Relaxed structures from a DFT study of SiCl4 adsorbed on Si-terminated TiSi(210) (axes b < c < a)

They can include metastable forms and reference structures, such as a clean host or a free molecule. Learned potentials proposed many of the starting structures, and made any amorphous part.

A slab (Cl4Si33Ti32), relaxed in rev-vdW-DF2 with the first 36 atoms held:
69
Lattice="10.9641 0 0 -4.5495 8.8918 0 0 0 27.5" pbc="T T F"
Si -0.157 1.901 6
Si 4.657 3.206 6
Si -2.432 6.347 6
Si 2.382 7.652 6
Ti 2.087 3.151 6.142
Ti 6.984 4.295 6.142
Ti -0.188 7.597 6.142
Ti 4.709 8.741 6.142
Ti 1.447 0.019 6.636
Ti 6.344 1.162 6.636
Ti -0.828 4.465 6.636
Ti 4.069 5.608 6.636
Si 3.774 1.107 6.778
Si 8.588 2.413 6.778
Si 1.499 5.553 6.778
Si 6.313 6.859 6.778
Si 8.401 0.67 8.426
Si 2.251 1.975 8.426
Si 6.126 5.116 8.426
Si -0.024 6.421 8.426
Ti -0.319 1.92 8.568
Ti 4.578 3.064 8.568
Ti -2.594 6.366 8.568
Ti 2.303 7.51 8.568
Ti 7.73 3.234 9.062
Ti 1.663 4.377 9.062
Ti 5.455 7.68 9.062
Ti -0.612 8.823 9.062
Si 6.182 1.181 9.204
Si -0.907 4.322 9.204
Si 3.907 5.627 9.204
Si -3.182 8.768 9.204
Si -0.155 0.744 10.852
Si 3.72 3.885 10.852
Si -2.43 5.19 10.852
Si 1.445 8.331 10.852
Ti 8.23 0.697 11.044
Ti 2.174 1.821 11.037
Ti 5.953 5.146 11.035
Ti -0.102 6.266 11.037
Ti 5.317 2.001 11.511
Ti -0.751 3.14 11.507
Ti 3.047 6.445 11.505
Ti -3.023 7.586 11.5
Si 7.618 3.142 11.629
Si 1.519 4.343 11.623
Si -0.755 8.79 11.622
Si 5.347 7.579 11.652
Ti 3.583 3.914 13.349
Ti -0.218 0.639 13.351
Ti -2.488 5.079 13.36
Ti 1.313 8.37 13.352
Si 1.307 2.723 13.526
Si 6.171 3.926 13.507
Si -0.964 7.174 13.524
Si 3.899 8.367 13.529
Ti 2.943 0.831 13.762
Ti 7.863 1.906 13.77
Ti 0.654 5.267 13.761
Ti 5.593 6.358 13.857
Si -3.203 7.654 14.15
Si 5.237 1.846 14.191
Si -0.935 3.175 14.181
Si 2.93 6.286 14.157
Cl 5.312 6.06 16.546
Cl -2.485 5.037 17.029
Si 6.995 6.213 17.768
Cl -3.38 8.152 17.883
Cl 6.424 5.55 19.605

A slab (Cl4Si33Ti32), relaxed in rev-vdW-DF2 with the first 36 atoms held:
69
Lattice="10.9641 0 0 -4.5495 8.8918 0 0 0 27.5" pbc="T T F"
Si -0.157 1.901 6
Si 4.657 3.206 6
Si -2.432 6.347 6
Si 2.382 7.652 6
Ti 2.087 3.151 6.142
Ti 6.984 4.295 6.142
Ti -0.188 7.597 6.142
Ti 4.709 8.741 6.142
Ti 1.447 0.019 6.636
Ti 6.344 1.162 6.636
Ti -0.828 4.465 6.636
Ti 4.069 5.608 6.636
Si 3.774 1.107 6.778
Si 8.588 2.413 6.778
Si 1.499 5.553 6.778
Si 6.313 6.859 6.778
Si 8.401 0.67 8.426
Si 2.251 1.975 8.426
Si 6.126 5.116 8.426
Si -0.024 6.421 8.426
Ti -0.319 1.92 8.568
Ti 4.578 3.064 8.568
Ti -2.594 6.366 8.568
Ti 2.303 7.51 8.568
Ti 7.73 3.234 9.062
Ti 1.663 4.377 9.062
Ti 5.455 7.68 9.062
Ti -0.612 8.823 9.062
Si 6.182 1.181 9.204
Si -0.907 4.322 9.204
Si 3.907 5.627 9.204
Si -3.182 8.768 9.204
Si -0.155 0.744 10.852
Si 3.72 3.885 10.852
Si -2.43 5.19 10.852
Si 1.445 8.331 10.852
Ti 8.229 0.696 11.036
Ti 2.174 1.821 11.045
Ti 5.955 5.143 11.036
Ti -0.1 6.264 11.036
Ti 5.316 1.997 11.509
Ti -0.746 3.143 11.503
Ti 3.043 6.446 11.501
Ti -3.023 7.585 11.51
Si 7.619 3.137 11.624
Si 5.346 7.583 11.623
Si -0.752 8.786 11.628
Si 1.517 4.348 11.651
Ti -2.49 5.067 13.349
Ti -0.205 0.618 13.352
Ti 3.595 3.901 13.351
Ti 1.319 8.355 13.36
Si 1.309 2.715 13.53
Si 6.179 3.915 13.525
Si -0.962 7.156 13.509
Si 3.91 8.36 13.523
Ti 2.94 0.818 13.77
Ti 7.859 1.895 13.761
Ti 5.602 6.348 13.761
Ti 0.673 5.263 13.859
Si 5.233 1.836 14.182
Si -0.948 3.149 14.156
Si 2.989 6.268 14.152
Si -3.199 7.618 14.191
Cl 0.263 5.212 16.545
Cl 1.28 8.381 17.027
Si 1.367 6.491 17.768
Cl 3.286 5.837 17.886
Cl 0.494 6.415 19.604

A slab (Cl4Si33Ti32), relaxed in rev-vdW-DF2 with the first 36 atoms held:
69
Lattice="10.9641 0 0 -4.5495 8.8918 0 0 0 27.5" pbc="T T F"
Si -0.157 1.901 6
Si 4.657 3.206 6
Si -2.432 6.347 6
Si 2.382 7.652 6
Ti 2.087 3.151 6.142
Ti 6.984 4.295 6.142
Ti -0.188 7.597 6.142
Ti 4.709 8.741 6.142
Ti 1.447 0.019 6.636
Ti 6.344 1.162 6.636
Ti -0.828 4.465 6.636
Ti 4.069 5.608 6.636
Si 3.774 1.107 6.778
Si 8.588 2.413 6.778
Si 1.499 5.553 6.778
Si 6.313 6.859 6.778
Si 8.401 0.67 8.426
Si 2.251 1.975 8.426
Si 6.126 5.116 8.426
Si -0.024 6.421 8.426
Ti -0.319 1.92 8.568
Ti 4.578 3.064 8.568
Ti -2.594 6.366 8.568
Ti 2.303 7.51 8.568
Ti 7.73 3.234 9.062
Ti 1.663 4.377 9.062
Ti 5.455 7.68 9.062
Ti -0.612 8.823 9.062
Si 6.182 1.181 9.204
Si -0.907 4.322 9.204
Si 3.907 5.627 9.204
Si -3.182 8.768 9.204
Si -0.155 0.744 10.852
Si 3.72 3.885 10.852
Si -2.43 5.19 10.852
Si 1.445 8.331 10.852
Ti 8.23 0.697 11.044
Ti 2.174 1.821 11.037
Ti 5.954 5.146 11.035
Ti -0.102 6.266 11.037
Ti 5.317 2.001 11.511
Ti -0.751 3.14 11.507
Ti 3.047 6.445 11.505
Ti -3.023 7.586 11.5
Si 7.618 3.142 11.629
Si 1.519 4.343 11.623
Si -0.755 8.79 11.622
Si 5.347 7.579 11.652
Ti 3.583 3.914 13.349
Ti -0.218 0.639 13.351
Ti -2.488 5.078 13.36
Ti 1.313 8.37 13.352
Si 1.308 2.723 13.525
Si 6.171 3.926 13.507
Si -0.964 7.174 13.524
Si 3.899 8.367 13.529
Ti 2.944 0.831 13.762
Ti 7.864 1.906 13.769
Ti 0.654 5.267 13.761
Ti 5.593 6.358 13.858
Si -3.203 7.654 14.15
Si 5.237 1.846 14.191
Si -0.934 3.175 14.18
Si 2.93 6.285 14.158
Cl 5.315 6.056 16.547
Cl -2.482 5.027 17.018
Si 7.002 6.202 17.765
Cl -3.37 8.141 17.884
Cl 6.436 5.535 19.602

A slab (Cl4Si33Ti32), relaxed in rev-vdW-DF2 with the first 36 atoms held:
69
Lattice="10.9641 0 0 -4.5495 8.8918 0 0 0 27.5" pbc="T T F"
Si -0.157 1.901 6
Si 4.657 3.206 6
Si -2.432 6.347 6
Si 2.382 7.652 6
Ti 2.087 3.151 6.142
Ti 6.984 4.295 6.142
Ti -0.188 7.597 6.142
Ti 4.709 8.741 6.142
Ti 1.447 0.019 6.636
Ti 6.344 1.162 6.636
Ti -0.828 4.465 6.636
Ti 4.069 5.608 6.636
Si 3.774 1.107 6.778
Si 8.588 2.413 6.778
Si 1.499 5.553 6.778
Si 6.313 6.859 6.778
Si 8.401 0.67 8.426
Si 2.251 1.975 8.426
Si 6.126 5.116 8.426
Si -0.024 6.421 8.426
Ti -0.319 1.92 8.568
Ti 4.578 3.064 8.568
Ti -2.594 6.366 8.568
Ti 2.303 7.51 8.568
Ti 7.73 3.234 9.062
Ti 1.663 4.377 9.062
Ti 5.455 7.68 9.062
Ti -0.612 8.823 9.062
Si 6.182 1.181 9.204
Si -0.907 4.322 9.204
Si 3.907 5.627 9.204
Si -3.182 8.768 9.204
Si -0.155 0.744 10.852
Si 3.72 3.885 10.852
Si -2.43 5.19 10.852
Si 1.445 8.331 10.852
Ti 8.23 0.695 11.035
Ti 2.174 1.821 11.045
Ti 5.956 5.141 11.037
Ti -0.1 6.263 11.037
Ti 5.317 1.996 11.513
Ti -0.744 3.143 11.498
Ti 3.043 6.445 11.506
Ti -3.022 7.585 11.507
Si 7.62 3.137 11.624
Si 5.346 7.582 11.622
Si -0.753 8.785 11.627
Si 1.519 4.348 11.653
Ti -0.206 0.62 13.348
Ti 3.598 3.9 13.355
Ti -2.489 5.064 13.357
Ti 1.32 8.354 13.35
Si 1.313 2.714 13.533
Si 6.179 3.91 13.53
Si -0.963 7.156 13.509
Si 3.91 8.358 13.521
Ti 2.944 0.816 13.771
Ti 7.862 1.892 13.758
Ti 5.6 6.346 13.759
Ti 0.667 5.26 13.862
Si -0.943 3.148 14.143
Si 5.24 1.825 14.194
Si 2.99 6.27 14.164
Si -3.204 7.623 14.181
Cl 0.648 5.63 16.572
Cl 8.342 5.019 17.101
Cl -0.342 2.647 17.752
Si -0.74 4.638 17.765
Cl -0.505 5.382 19.644

A slab (Cl4Si33Ti32), relaxed in rev-vdW-DF2 with the first 36 atoms held:
69
Lattice="10.9641 0 0 -4.5495 8.8918 0 0 0 27.5" pbc="T T F"
Si -0.157 1.901 6
Si 4.657 3.206 6
Si -2.432 6.347 6
Si 2.382 7.652 6
Ti 2.087 3.151 6.142
Ti 6.984 4.295 6.142
Ti -0.188 7.597 6.142
Ti 4.709 8.741 6.142
Ti 1.447 0.019 6.636
Ti 6.344 1.162 6.636
Ti -0.828 4.465 6.636
Ti 4.069 5.608 6.636
Si 3.774 1.107 6.778
Si 8.588 2.413 6.778
Si 1.499 5.553 6.778
Si 6.313 6.859 6.778
Si 8.401 0.67 8.426
Si 2.251 1.975 8.426
Si 6.126 5.116 8.426
Si -0.024 6.421 8.426
Ti -0.319 1.92 8.568
Ti 4.578 3.064 8.568
Ti -2.594 6.366 8.568
Ti 2.303 7.51 8.568
Ti 7.73 3.234 9.062
Ti 1.663 4.377 9.062
Ti 5.455 7.68 9.062
Ti -0.612 8.823 9.062
Si 6.182 1.181 9.204
Si -0.907 4.322 9.204
Si 3.907 5.627 9.204
Si -3.182 8.768 9.204
Si -0.155 0.744 10.852
Si 3.72 3.885 10.852
Si -2.43 5.19 10.852
Si 1.445 8.331 10.852
Ti 8.23 0.696 11.037
Ti 2.174 1.818 11.039
Ti 5.954 5.142 11.034
Ti -0.1 6.266 11.045
Ti 5.319 2 11.502
Ti -0.747 3.139 11.51
Ti 3.042 6.442 11.511
Ti -3.021 7.588 11.499
Si 7.622 3.137 11.622
Si 1.522 4.338 11.63
Si 5.344 7.583 11.624
Si -0.757 8.793 11.65
Ti -0.216 0.621 13.35
Ti -2.481 5.066 13.349
Ti 3.595 3.906 13.351
Ti 1.317 8.351 13.361
Si 1.316 2.708 13.527
Si 6.185 3.916 13.516
Si -0.966 7.16 13.533
Si 3.901 8.357 13.529
Ti 2.947 0.814 13.848
Ti 7.874 1.902 13.761
Ti 0.666 5.261 13.772
Ti 5.585 6.341 13.761
Si -3.225 7.6 14.148
Si 5.259 1.836 14.155
Si -0.928 3.174 14.192
Si 2.963 6.27 14.189
Cl 2.728 1.044 16.62
Cl 1.126 8.435 17.219
Cl -1.687 6.685 17.455
Si -0.832 8.501 17.747
Cl 3.527 0.18 19.689
